Relaxed crystal structures

Fe5Si2S (P4/mmm), relaxed in r2SCAN:
{"group": "P4/mmm", "cell": {"a": 3.017, "c": 10.309}, "sites": [["Fe", "1a", 0, 0, 0], ["Fe", "2g", 0, 0, 0.2446], ["Fe", "2h", 0.5, 0.5, 0.3671], ["Si", "2h", 0.5, 0.5, 0.1239], ["S", "1b", 0, 0, 0.5]]}

Fe5Si2S (I4/mmm), relaxed in r2SCAN:
{"group": "I4/mmm", "cell": {"a": 3.86, "c": 27.662}, "sites": [["Si", "2a", 0, 0, 0], ["Si", "2b", 0, 0, 0.5], ["Fe", "8g", 0, 0.5, 0.0492], ["Fe", "4e", 0, 0, 0.1021], ["Si", "4e", 0.5, 0.5, 0.0992], ["Fe", "8g", 0, 0.5, 0.1568], ["S", "4e", 0, 0, 0.2017]]}

Fe5Si2S (R-3m), relaxed in r2SCAN:
{"group": "R-3m", "cell": {"a": 3.863, "c": 45.602}, "sites": [["Fe", "3a", 0, 0, 0], ["Si", "6c", 0, 0, 0.2992], ["Fe", "6c", 0, 0, 0.3525], ["Fe", "6c", 0, 0, 0.0538], ["Fe", "6c", 0, 0, 0.2452], ["Si", "6c", 0, 0, 0.4054], ["Fe", "6c", 0, 0, 0.1077], ["S", "6c", 0, 0, 0.1955], ["Fe", "3b", 0, 0, 0.5]]}

Fe5Si2S (P4/nmm), relaxed in r2SCAN:
{"group": "P4/nmm", "origin": 2, "cell": {"a": 3.893, "c": 40.677}, "sites": [["Fe", "2c", 0.25, 0.25, 0.0677], ["Fe", "2c", 0.25, 0.25, 0.2033], ["Fe", "2c", 0.25, 0.25, 0.7266], ["Fe", "4f", 0.75, 0.25, 0.0329], ["Fe", "4f", 0.75, 0.25, 0.1021], ["Fe", "4f", 0.75, 0.25, 0.1676], ["Fe", "4f", 0.75, 0.25, 0.238], ["Fe", "4f", 0.75, 0.25, 0.3114], ["Fe", "4f", 0.75, 0.25, 0.4374], ["Si", "2c", 0.25, 0.25, 0.0008], ["Si", "2c", 0.25, 0.25, 0.1351], ["Si", "2c", 0.25, 0.25, 0.2723], ["Si", "2c", 0.25, 0.25, 0.7978], ["Si", "2c", 0.25, 0.25, 0.8651], ["Si", "2c", 0.25, 0.25, 0.9326], ["S", "2c", 0.25, 0.25, 0.407], ["S", "2c", 0.25, 0.25, 0.5322], ["S", "2c", 0.25, 0.25, 0.6585]]}
